Relaxed structures from a DFT study of Ca in place of Ga at the 180° domain wall on (10-10) in wurtzite GaN

They can include metastable forms and reference structures, such as a clean host or a free molecule. Learned potentials proposed many of the starting structures, and made any amorphous part.

The defect with the wall at one place (CaGa107N108, charge -1), relaxed in r2SCAN+rVV10:
216
Lattice="10.3488 0 0 0 9.5308 0 0.0003 1.5883 24.8542" pbc="T T T"
N 2.859 2.293 0.971
Ga 4.838 2.294 0.982
N 8.031 2.294 0.967
Ga 10.012 2.293 0.975
N 2.859 5.473 0.97
Ga 4.838 5.473 0.982
N 8.031 5.473 0.967
Ga 10.012 5.474 0.976
N 2.859 8.648 0.972
Ga 4.838 8.648 0.984
N 8.032 8.648 0.969
Ga 10.012 8.648 0.98
Ga 7.404 0.706 1.849
N 0.291 3.883 1.845
Ga 2.231 3.884 1.846
Ga 7.403 3.883 1.844
Ga 7.404 7.06 1.849
N 0.29 0.707 1.857
Ga 2.23 0.706 1.851
N 5.464 0.706 1.865
N 5.464 3.883 1.861
N 0.29 7.06 1.858
Ga 2.23 7.06 1.851
N 5.464 7.06 1.865
N 2.865 0.706 3.689
Ga 4.809 0.706 3.704
N 8.039 0.707 3.687
Ga 9.985 0.707 3.695
N 2.866 3.883 3.682
Ga 4.809 3.883 3.699
N 8.037 3.883 3.68
Ga 9.982 3.883 3.678
N 2.865 7.06 3.689
Ga 4.809 7.06 3.704
N 8.039 7.06 3.687
Ga 9.985 7.059 3.696
N 0.278 2.304 4.579
Ga 2.228 2.298 4.603
N 5.451 2.296 4.603
Ga 7.4 2.297 4.602
N 0.278 5.462 4.579
Ga 2.227 5.469 4.603
N 5.451 5.47 4.603
Ga 7.4 5.47 4.602
N 0.279 8.649 4.589
Ga 2.228 8.649 4.609
N 5.452 8.649 4.607
Ga 7.403 8.649 4.607
N 2.866 2.3 6.429
Ga 4.812 2.297 6.445
N 8.034 2.301 6.428
Ga 9.983 2.312 6.415
N 2.866 5.467 6.429
Ga 4.812 5.47 6.445
N 8.034 5.466 6.429
Ga 9.983 5.455 6.415
N 2.862 8.649 6.439
Ga 4.811 8.649 6.449
N 8.042 8.649 6.433
Ga 9.994 8.649 6.433
N 0.275 0.736 7.288
N 5.455 0.709 7.348
N 0.275 3.883 7.346
N 0.275 7.031 7.287
N 5.455 7.057 7.348
Ga 2.218 0.713 7.353
Ga 7.403 0.708 7.352
Ga 2.225 3.883 7.358
N 5.449 3.883 7.359
Ga 7.398 3.883 7.359
Ga 2.218 7.053 7.353
Ga 7.403 7.058 7.352
Ga 9.997 0.712 9.135
Ga 9.997 7.054 9.135
N 2.879 0.732 9.171
Ga 4.812 0.718 9.191
N 8.035 0.706 9.179
N 2.859 3.883 9.187
Ga 4.81 3.883 9.204
N 8.04 3.883 9.186
Ga 9.99 3.883 9.197
N 2.88 7.034 9.171
Ga 4.813 7.048 9.191
N 8.035 7.061 9.179
N 0.369 8.648 9.816
N 0.266 2.289 10.106
Ga 2.215 2.293 10.108
N 5.457 2.298 10.114
Ga 7.403 2.292 10.103
N 0.266 5.478 10.106
Ga 2.215 5.473 10.108
N 5.457 5.469 10.114
Ga 7.403 5.475 10.102
Ga 2.243 8.649 10.053
N 5.403 8.649 10.093
Ga 7.356 8.649 10.097
N 2.883 2.314 11.932
N 8.033 2.291 11.94
N 2.883 5.453 11.931
N 8.033 5.476 11.94
N 2.826 8.649 11.938
N 7.811 8.649 11.936
Ca 10.034 8.648 11.935
Ga 4.808 2.307 11.961
Ga 9.984 2.31 11.977
Ga 4.808 5.459 11.961
Ga 9.984 5.456 11.977
Ga 4.794 8.649 11.963
N 0.25 3.883 12.846
Ga 2.221 3.883 12.825
Ga 7.425 3.883 12.828
Ga 7.365 7.059 12.826
Ga 7.365 10.238 12.826
N 5.45 3.883 12.851
Ga 2.259 7.027 12.863
N 5.376 7.045 12.869
Ga 2.259 10.27 12.863
N 5.376 10.252 12.869
N 0.351 0.914 12.977
N 0.351 6.852 12.977
Ga 0.331 3.883 14.785
N 2.315 3.883 14.78
Ga 5.526 3.883 14.789
N 7.505 3.883 14.778
Ga 0.379 7.023 14.838
N 2.369 7.067 14.825
Ga 5.499 7.055 14.8
N 7.482 7.055 14.779
N 2.369 10.23 14.825
Ga 5.499 10.242 14.799
N 7.482 10.242 14.779
Ga 0.379 10.275 14.838
Ga 8.132 8.649 15.639
Ga 2.955 2.305 15.67
N 4.896 2.307 15.695
Ga 8.128 2.292 15.657
N 10.063 2.316 15.73
N 10.063 5.45 15.731
Ga 2.955 5.462 15.67
N 4.896 5.46 15.695
Ga 8.128 5.474 15.657
Ga 2.974 8.649 15.69
N 4.911 8.649 15.701
N 10.077 8.649 15.686
Ga 0.371 2.306 17.538
N 2.319 2.3 17.525
Ga 5.548 2.297 17.519
N 7.491 2.296 17.513
Ga 0.371 5.461 17.539
N 2.319 5.466 17.525
Ga 5.548 5.469 17.52
N 7.491 5.471 17.513
Ga 0.37 8.649 17.517
N 2.317 8.649 17.534
Ga 5.559 8.649 17.521
N 7.502 8.649 17.505
Ga 2.957 3.883 18.431
N 4.905 3.883 18.439
Ga 8.129 3.883 18.42
Ga 2.955 7.058 18.424
N 4.906 7.06 18.432
Ga 8.133 7.06 18.414
N 10.081 7.06 18.438
Ga 2.955 10.239 18.424
N 4.906 10.237 18.432
Ga 8.133 10.237 18.414
N 10.081 10.237 18.438
N 10.076 3.883 18.461
Ga 0.368 3.883 20.279
N 2.317 3.883 20.273
Ga 5.542 3.883 20.266
N 7.49 3.883 20.263
Ga 0.368 7.061 20.265
N 2.317 7.059 20.268
Ga 5.542 7.06 20.261
N 7.492 7.06 20.258
Ga 0.368 10.236 20.264
N 2.317 10.239 20.267
Ga 5.542 10.238 20.261
N 7.491 10.237 20.258
Ga 2.959 2.294 21.169
N 4.904 2.294 21.18
Ga 8.133 2.293 21.163
N 10.078 2.291 21.184
Ga 2.959 5.472 21.17
N 4.904 5.473 21.18
Ga 8.133 5.473 21.163
N 10.078 5.475 21.184
Ga 2.959 8.649 21.165
N 4.905 8.649 21.177
Ga 8.133 8.649 21.161
N 10.078 8.649 21.179
Ga 0.364 2.292 23.019
N 2.304 2.294 23.006
Ga 5.539 2.294 23.018
N 7.478 2.294 23.001
Ga 0.364 5.473 23.02
N 2.304 5.472 23.007
Ga 5.538 5.472 23.018
N 7.478 5.472 23.001
Ga 0.364 8.649 23.016
N 2.305 8.649 23.003
Ga 5.538 8.649 23.016
N 7.478 8.649 22.999
Ga 2.931 3.883 23.886
N 4.911 3.883 23.896
Ga 8.104 3.883 23.881
N 10.083 3.882 23.891
Ga 2.931 7.061 23.886
N 4.911 7.061 23.896
Ga 8.104 7.061 23.881
N 10.083 7.062 23.892
Ga 2.931 10.236 23.887
N 4.911 10.236 23.897
Ga 8.105 10.236 23.883
N 10.084 10.236 23.895

The defect with the wall at one place (CaGa107N108, charge -1), relaxed in r2SCAN+rVV10:
216
Lattice="10.3488 0 0 0 9.5308 0 0.0003 1.5883 24.8542" pbc="T T T"
N 2.86 2.293 0.969
Ga 4.838 2.294 0.98
N 8.032 2.294 0.968
Ga 10.011 2.293 0.976
N 2.86 5.473 0.97
Ga 4.838 5.473 0.981
N 8.032 5.473 0.968
Ga 10.011 5.474 0.977
N 2.86 8.649 0.971
Ga 4.838 8.649 0.982
N 8.032 8.649 0.97
Ga 10.011 8.648 0.981
N 0.292 3.883 1.846
Ga 2.232 3.883 1.846
Ga 7.404 3.883 1.845
N 0.291 0.707 1.858
Ga 2.232 0.706 1.851
N 5.465 0.706 1.864
Ga 7.405 0.706 1.851
N 5.465 3.883 1.86
N 0.291 7.06 1.859
Ga 2.232 7.061 1.851
N 5.465 7.06 1.864
Ga 7.405 7.06 1.851
N 2.868 0.706 3.689
Ga 4.812 0.706 3.704
N 8.042 0.707 3.688
Ga 9.988 0.707 3.697
N 2.869 3.883 3.682
Ga 4.812 3.883 3.699
N 8.04 3.883 3.682
Ga 9.985 3.883 3.679
N 2.868 7.06 3.689
Ga 4.812 7.061 3.704
N 8.042 7.06 3.689
Ga 9.988 7.059 3.697
N 0.282 2.304 4.58
Ga 2.231 2.298 4.603
N 5.455 2.296 4.602
Ga 7.404 2.297 4.604
N 0.282 5.462 4.581
Ga 2.231 5.469 4.604
N 5.455 5.47 4.602
Ga 7.404 5.47 4.604
N 0.283 8.649 4.59
Ga 2.232 8.649 4.609
N 5.456 8.649 4.606
Ga 7.407 8.649 4.609
N 2.871 2.3 6.429
Ga 4.817 2.297 6.444
N 8.04 2.301 6.431
Ga 9.988 2.312 6.417
N 2.871 5.467 6.429
Ga 4.818 5.47 6.444
N 8.039 5.466 6.431
Ga 9.988 5.454 6.417
N 2.868 8.649 6.439
Ga 4.816 8.649 6.449
N 8.047 8.649 6.435
Ga 9.999 8.649 6.435
N 0.281 0.736 7.29
N 5.462 0.71 7.347
N 0.282 3.883 7.35
N 0.281 7.031 7.29
N 5.462 7.057 7.347
Ga 2.225 0.713 7.355
Ga 7.41 0.708 7.357
Ga 2.232 3.883 7.36
N 5.456 3.883 7.358
Ga 7.405 3.883 7.364
Ga 2.225 7.054 7.355
Ga 7.41 7.058 7.356
Ga 10.004 0.712 9.136
Ga 10.004 7.055 9.136
N 2.887 0.732 9.172
Ga 4.82 0.719 9.188
N 8.043 0.705 9.183
N 2.868 3.883 9.188
Ga 4.819 3.883 9.202
N 8.048 3.883 9.19
Ga 9.997 3.883 9.2
N 2.887 7.034 9.172
Ga 4.82 7.047 9.188
N 8.043 7.061 9.183
N 0.379 8.649 9.817
N 0.276 2.288 10.11
Ga 2.227 2.294 10.114
N 5.467 2.298 10.112
Ga 7.417 2.291 10.115
N 0.276 5.478 10.11
Ga 2.227 5.472 10.114
N 5.468 5.468 10.111
Ga 7.417 5.475 10.115
Ga 2.255 8.649 10.06
N 5.41 8.649 10.088
Ga 7.365 8.649 10.108
N 2.884 2.314 11.937
Ga 4.817 2.306 11.95
N 2.884 5.453 11.937
Ga 4.817 5.46 11.95
N 2.827 8.649 11.945
N 7.809 8.649 11.946
Ca 10.045 8.648 11.93
N 8.038 2.291 11.951
Ga 10 2.308 11.976
N 8.038 5.475 11.951
Ga 10 5.459 11.976
Ga 4.81 8.649 11.952
N 0.272 3.883 12.878
Ga 2.21 3.883 12.857
N 5.461 3.883 12.878
Ga 7.406 3.883 12.859
Ga 2.246 7.024 12.887
N 5.404 7.043 12.885
Ga 7.356 7.061 12.861
Ga 7.355 10.237 12.861
Ga 2.246 10.273 12.887
N 5.404 10.254 12.885
N 0.371 0.914 13.016
N 0.371 6.852 13.016
N 2.867 3.883 14.705
Ga 4.81 3.883 14.714
N 8.054 3.883 14.701
Ga 10 3.883 14.723
Ga 9.999 7.025 14.749
N 2.888 7.058 14.739
Ga 4.814 7.057 14.732
N 8.047 7.055 14.703
N 2.888 10.239 14.739
Ga 4.814 10.241 14.732
N 8.047 10.242 14.703
Ga 9.999 10.272 14.748
Ga 2.229 2.297 15.597
N 5.447 2.302 15.607
Ga 7.425 2.298 15.584
Ga 2.229 5.47 15.597
N 5.447 5.464 15.607
Ga 7.425 5.469 15.584
N 0.256 8.648 15.616
Ga 2.237 8.649 15.59
N 5.456 8.649 15.602
Ga 7.434 8.649 15.579
N 0.254 2.32 15.667
N 0.254 5.446 15.667
Ga 5.516 2.297 17.54
N 7.495 2.296 17.537
Ga 5.515 5.47 17.54
N 7.495 5.47 17.537
Ga 0.338 8.649 17.547
N 2.317 8.649 17.544
Ga 5.521 8.649 17.535
N 7.5 8.649 17.535
Ga 0.343 2.306 17.577
N 2.324 2.297 17.552
Ga 0.343 5.46 17.577
N 2.324 5.469 17.552
Ga 2.952 3.883 18.418
N 4.893 3.883 18.437
Ga 8.121 3.883 18.413
Ga 2.95 7.061 18.41
N 4.892 7.061 18.43
Ga 8.125 7.059 18.407
N 10.063 7.061 18.447
Ga 2.95 10.236 18.409
N 4.892 10.236 18.43
Ga 8.125 10.238 18.407
N 10.063 10.236 18.446
N 10.058 3.883 18.473
Ga 0.367 3.883 20.288
N 2.313 3.883 20.269
Ga 5.54 3.883 20.268
N 7.485 3.883 20.264
Ga 0.366 7.062 20.273
N 2.313 7.061 20.263
Ga 5.54 7.061 20.262
N 7.486 7.06 20.258
Ga 0.367 10.235 20.272
N 2.313 10.237 20.262
Ga 5.54 10.237 20.262
N 7.486 10.237 20.258
Ga 2.954 2.293 21.164
N 4.9 2.293 21.176
Ga 8.128 2.293 21.161
N 10.073 2.29 21.186
Ga 2.954 5.473 21.164
N 4.9 5.473 21.176
Ga 8.128 5.473 21.161
N 10.073 5.476 21.186
Ga 2.954 8.649 21.162
N 4.9 8.649 21.174
Ga 8.127 8.649 21.159
N 10.073 8.649 21.182
Ga 0.362 2.292 23.021
N 2.302 2.293 23.004
Ga 5.536 2.294 23.016
N 7.476 2.293 23.001
Ga 0.362 5.473 23.022
N 2.302 5.472 23.005
Ga 5.536 5.472 23.016
N 7.476 5.472 23.001
Ga 0.362 8.649 23.018
N 2.302 8.649 23.002
Ga 5.536 8.649 23.015
N 7.476 8.649 23
Ga 2.929 3.883 23.884
N 4.909 3.883 23.893
Ga 8.102 3.883 23.882
N 10.081 3.882 23.892
Ga 2.93 7.061 23.884
N 4.909 7.061 23.894
Ga 8.102 7.061 23.882
N 10.081 7.062 23.893
Ga 2.929 10.236 23.886
N 4.909 10.236 23.895
Ga 8.103 10.236 23.884
N 10.082 10.236 23.897
